Relaxed surfaces of BeSiAs2 (I-42d)

Miller indices refer to the conventional cell with roughly a = 5.3 Å, c = 10.7 Å. A slab's termination, or an adsorbate's site, needn't be the most stable one. Unless it was free, the lattice is the bulk crystal's, which may come from another functional.

A (110) slab (12 As, 6 Be and 6 Si atoms), relaxed in r2SCAN:
24
Lattice="6.5239 0 0 -2.1624 6.1551 0 0 0 23.4372" pbc="T T F"
As 2.102 5.366 6.743
As -0.011 2.352 6.865
Si 6.206 0.1 7.431
Be 1.984 3.271 7.44
As 3.296 2.205 8.848
Be 1.231 6.106 8.787
Si -1.022 3.047 8.87
As -0.926 5.404 8.925
As 2.286 5.385 10.674
As 0.018 2.23 10.845
Si 2.245 3.024 10.809
Be -2.1 6.134 10.777
As -1.064 5.307 12.592
Si 1.164 6.101 12.628
Be -1.019 3.056 12.66
As 3.368 2.308 12.763
As 0.155 2.326 14.512
Be 2.312 3.028 14.65
As 2.215 5.282 14.589
Si -2.103 6.125 14.567
Be 3.065 0.194 15.997
Si 5.125 3.178 16.006
As -1.092 5.43 16.572
As 3.183 2.288 16.694

A (102) slab (24 As, 12 Be and 12 Si atoms), relaxed in r2SCAN:
48
Lattice="5.3342 0 0 0 15.0715 0 0 0 23.4271" pbc="T T F"
As 1.287 3.791 6.839
As 1.333 7.53 6.789
As 1.256 11.243 6.755
As 1.255 15.045 6.809
Be 2.395 5.701 7.403
Be 2.371 9.394 7.385
Si 2.345 13.068 7.439
Si 2.389 1.866 7.493
Si 0.146 7.541 8.758
As 4.103 9.483 8.783
Be 0.124 11.295 8.815
Si 0.064 3.809 8.875
As 4 5.685 8.894
As 4.173 13.167 8.892
Be 0.062 15.053 8.858
As 4.121 1.813 8.996
As 1.409 0.042 10.684
Si 2.761 9.392 10.749
Be 2.714 1.882 10.815
As 1.489 3.772 10.769
Be 2.748 5.661 10.79
As 1.385 7.471 10.804
As 1.322 11.283 10.752
Si 2.745 13.167 10.799
Si 0.078 0.009 12.628
As 4.052 5.704 12.623
Be 0.081 7.515 12.637
Be 0.047 11.293 12.612
As 3.99 1.893 12.675
Si 0.094 3.783 12.678
As 4.156 9.404 12.658
As 4.076 13.134 12.744
As 1.454 11.363 14.431
As 1.506 0.008 14.535
As 1.333 7.491 14.533
Be 2.791 1.88 14.612
As 1.436 3.693 14.644
Si 2.731 9.367 14.552
Be 2.729 13.194 14.569
Si 2.813 5.635 14.67
Si 5.056 11.31 15.934
Si 5.012 0.108 15.988
Be 5.038 3.781 16.042
Be 5.062 7.475 16.025
As 4 5.645 16.638
As 3.954 9.384 16.588
As 3.922 13.202 16.618
As 3.923 1.933 16.672

A (100) slab (16 As, 8 Be and 8 Si atoms), relaxed in r2SCAN:
32
Lattice="5.3342 0 0 0 10.646 0 0 0 24.7288" pbc="T T F"
As 1.99 1.533 7
As 3.706 3.413 6.997
Si 0.112 2.496 8.373
Be 2.985 4.856 8.548
Si 3.085 10.485 8.472
Be 4.685 8.762 8.73
As 3.934 6.72 9.477
As 1.264 9.444 9.649
As 1.357 4.016 9.692
As 4.137 1.323 9.957
Be 2.729 2.694 11.021
Si 5.295 5.396 10.979
Si 2.557 8 10.99
Be 0.079 0.013 11.137
As 1.413 1.365 12.3
As 3.935 4.009 12.369
As 1.254 6.688 12.429
As 4.066 9.332 12.359
Be 2.588 5.336 13.591
Si 0.11 2.677 13.738
Be 5.273 8.017 13.708
Si 2.707 0.073 13.75
As 3.865 6.646 14.771
As 1.31 9.339 15.037
As 1.403 4.121 15.08
As 4.067 1.398 15.252
Be 3.316 3.439 15.999
Be 5.017 10.179 16.181
Si 4.916 5.162 16.257
Si 2.555 7.819 16.356
As 0.677 6.856 17.728
As 4.296 8.736 17.732

A (101) slab (24 As, 12 Be and 12 Si atoms), relaxed in r2SCAN with the first 18 atoms held:
48
Lattice="6.5239 0 0 -2.1624 9.7361 0 0 0 28.1871" pbc="T T F"
As 3.22 2.842 11.709
As -1.123 7.71 11.709
Be 1.081 2.438 12.305
Be 3.262 7.306 12.305
As 0.032 4.369 12.821
As 2.213 9.237 12.821
Si 4.343 3.899 13.497
Si 0 8.767 13.497
As 1.114 1.061 14.094
As 3.294 5.929 14.094
Si 5.424 0.493 14.69
Si 1.081 5.361 14.69
As 4.302 2.457 15.366
As -0.041 7.325 15.366
Be 2.162 1.954 15.882
Be 4.343 6.822 15.882
As 1.04 3.819 16.478
As 3.22 8.687 16.478
As 1.353 6.059 7.062
As 4.522 8.258 7.897
As 1.925 3.643 8.024
Be -0.677 6.428 7.981
Be 3.906 1.985 8.115
Si -0.425 2.778 8.675
Si 2.344 7.601 8.655
As 3.373 0.018 9.172
As 5.347 4.879 9.424
Si -1.053 9.22 9.829
Si 3.098 4.444 9.994
As 0.01 1.446 10.592
As 2.088 6.415 10.678
Be 4.375 0.927 11.069
Be -0.041 5.855 11.145
Be 5.422 3.428 17.057
Be 1.07 8.232 17.102
As 2.263 0.476 17.545
As 4.329 5.359 17.536
Si 2.172 4.845 18.295
Si -2.078 9.698 18.262
As 5.543 1.991 18.799
As 0.955 6.821 19.026
Si 3.449 1.072 19.525
Si -1.386 6.294 19.525
Be 2.041 8.547 19.975
As 2.451 3.333 20.191
As 4.259 8.412 20.223
Be -0.134 3.323 20.346
As 4.69 4.586 21.188

A (101) slab (24 As, 12 Be and 12 Si atoms), relaxed in r2SCAN with the first 22 atoms held:
48
Lattice="6.5239 0 0 -2.1624 9.7361 0 0 0 28.7832" pbc="T T F"
As 3.22 2.842 11.709
As -1.123 7.71 11.709
Be 1.081 2.438 12.305
Be 3.262 7.306 12.305
As 0.032 4.369 12.821
As 2.213 9.237 12.821
Si 4.343 3.899 13.497
Si 0 8.767 13.497
As 1.114 1.061 14.094
As 3.294 5.929 14.094
Si 5.424 0.493 14.69
Si 1.081 5.361 14.69
As 4.302 2.457 15.366
As -0.041 7.325 15.366
Be 2.162 1.954 15.882
Be 4.343 6.822 15.882
As 1.04 3.819 16.478
As 3.22 8.687 16.478
Be 5.424 3.415 17.074
Be 1.081 8.283 17.074
As 2.195 0.478 17.59
As 4.375 5.346 17.59
As 1.291 6.246 7.109
As 2.047 3.957 7.889
As 4.457 8.306 7.93
Be -0.72 6.545 7.98
Si 2.282 7.706 8.738
As 3.366 0.075 9.106
Si 0.233 3.18 9.132
As 5.337 4.943 9.37
Si -0.942 9.176 9.805
Si 3.14 4.448 10.001
As -0.003 1.385 10.551
As 2.124 6.407 10.692
Be 4.299 0.917 11.013
Be 0.014 5.877 11.169
Si 2.173 4.848 18.296
Si -2.14 9.721 18.29
As 5.438 2.002 18.836
As 1.032 6.898 18.919
Si 3.373 1.034 19.541
Si -1.225 6.376 19.54
Be 2.092 8.53 19.994
As 2.154 3.157 20.151
Be -0.089 3.286 20.331
As 4.306 8.448 20.259
Be 3.784 4.187 21.035
As -0.899 5.028 21.472
